Relaxed structures: Ti2ZnO

Films of Ti2ZnO with (001) faces were cut to different thicknesses. Each has the bulk's composition, and bare surfaces. Indices refer to the conventional cell of the ordered crystal (Cmcm). The in-plane lattice was held at the bulk's, and all atoms relaxed.

The (001) surface of Ti2ZnO (Cmcm), 4.1 Å film, relaxed in r2SCAN:
8
Lattice="8.5225 0.0841 0 -0.5252 2.8627 0 0 0 15.0508" pbc="T T F"
O 2.981 2.026 6.245
Zn 7.675 1.408 6.392
Ti 4.675 0.858 6.618
Ti 1.852 0.34 6.714
Ti 6.145 2.607 8.336
Ti 3.323 2.089 8.433
Zn 0.322 1.539 8.658
O 5.016 0.92 8.806

The (001) surface of Ti2ZnO (Cmcm), 4.1 Å film, relaxed in PBEsol:
8
Lattice="8.2049 0.0003 0 -0.5343 2.9121 0 0 0 15.0508" pbc="T T F"
O 2.845 2.027 6.278
Zn 7.345 1.348 6.394
Ti 4.498 0.825 6.614
Ti 1.757 0.322 6.715
Ti 5.914 2.59 8.336
Ti 3.173 2.087 8.437
Zn 0.326 1.565 8.656
O 4.825 0.885 8.773

The (001) surface of Ti2ZnO (Cmcm), 6.2 Å film, relaxed in r2SCAN:
12
Lattice="8.5225 0.0841 0 -0.5252 2.8627 0 0 0 17.1017" pbc="T T F"
O 3.036 2.037 6.288
Zn 7.627 1.399 6.419
Ti 4.761 0.874 6.624
Ti 1.88 0.345 6.687
O 4.933 0.905 8.551
Zn 0.352 1.544 8.551
Ti 3.071 2.043 8.551
Ti 6.242 2.625 8.551
Ti 1.88 0.345 10.415
Ti 4.761 0.874 10.478
Zn 7.627 1.399 10.683
O 3.036 2.037 10.814

The (001) surface of Ti2ZnO (Cmcm), 6.2 Å film, relaxed in PBEsol:
12
Lattice="8.2049 0.0003 0 -0.5343 2.9121 0 0 0 17.1017" pbc="T T F"
O 2.892 2.036 6.308
Zn 7.314 1.342 6.409
Ti 4.53 0.831 6.614
Ti 1.787 0.328 6.69
O 4.807 0.882 8.551
Zn 0.34 1.567 8.551
Ti 3.018 2.059 8.551
Ti 6.001 2.606 8.551
Ti 1.787 0.328 10.412
Ti 4.53 0.831 10.488
Zn 7.314 1.342 10.692
O 2.892 2.036 10.794

The (001) surface of Ti2ZnO (Cmcm), 8.2 Å film, relaxed in r2SCAN:
16
Lattice="8.5225 0.0841 0 -0.5252 2.8627 0 0 0 19.1525" pbc="T T F"
O 2.984 2.027 6.178
Zn 7.533 1.382 6.471
Ti 1.837 0.337 6.631
Ti 4.668 0.856 6.605
Ti 3.121 2.052 8.421
Zn 0.369 1.547 8.551
Ti 6.153 2.608 8.592
O 4.909 0.901 8.652
O 3.088 2.046 10.501
Ti 1.844 0.338 10.561
Zn 7.628 1.399 10.602
Ti 4.877 0.895 10.732
Ti 3.329 2.09 12.547
Ti 6.16 2.61 12.522
Zn 0.465 1.565 12.682
O 5.013 0.92 12.975

The (001) surface of Ti2ZnO (Cmcm), 8.2 Å film, relaxed in PBEsol:
16
Lattice="8.2049 0.0003 0 -0.5343 2.9121 0 0 0 19.1525" pbc="T T F"
O 2.856 2.029 6.248
Zn 7.242 1.329 6.457
Ti 1.75 0.321 6.65
Ti 4.492 0.824 6.615
Zn 0.347 1.569 8.547
Ti 3.023 2.06 8.46
O 4.756 0.873 8.631
Ti 5.927 2.593 8.599
O 2.914 2.04 10.522
Ti 1.743 0.32 10.553
Zn 7.324 1.344 10.606
Ti 4.648 0.853 10.693
Ti 3.178 2.088 12.538
Ti 5.921 2.591 12.503
Zn 0.429 1.584 12.696
O 4.815 0.883 12.904

The (001) surface of Ti2ZnO (Cmcm), 10.3 Å film, relaxed in r2SCAN:
20
Lattice="8.5225 0.0841 0 -0.5252 2.8627 0 0 0 21.2033" pbc="T T F"
O 3.003 2.03 6.215
Zn 7.601 1.394 6.455
Ti 4.687 0.86 6.623
Ti 1.86 0.341 6.662
Ti 3.094 2.047 8.48
Ti 6.221 2.621 8.535
O 4.932 0.905 8.594
Zn 0.396 1.552 8.589
Ti 1.883 0.345 10.602
Ti 4.967 0.911 10.602
Zn 7.606 1.395 10.602
O 3.157 2.059 10.602
O 4.932 0.905 12.61
Zn 0.396 1.552 12.614
Ti 3.094 2.047 12.723
Ti 6.221 2.621 12.669
Ti 1.86 0.341 14.541
Ti 4.687 0.86 14.58
Zn 7.601 1.394 14.748
O 3.003 2.03 14.988

The (001) surface of Ti2ZnO (Cmcm), 10.3 Å film, relaxed in PBEsol:
20
Lattice="8.2049 0.0003 0 -0.5343 2.9121 0 0 0 21.2033" pbc="T T F"
O 2.87 2.032 6.257
Zn 7.298 1.339 6.447
Ti 4.508 0.827 6.619
Ti 1.766 0.324 6.668
Ti 3.027 2.06 8.487
Ti 5.976 2.601 8.54
O 4.78 0.877 8.596
Zn 0.376 1.574 8.58
Ti 1.79 0.329 10.602
Ti 4.652 0.854 10.602
Zn 7.298 1.339 10.602
O 2.954 2.047 10.602
O 4.78 0.877 12.608
Zn 0.376 1.574 12.623
Ti 3.027 2.06 12.717
Ti 5.976 2.601 12.664
Ti 1.766 0.324 14.536
Ti 4.508 0.827 14.584
Zn 7.298 1.339 14.756
O 2.87 2.032 14.946
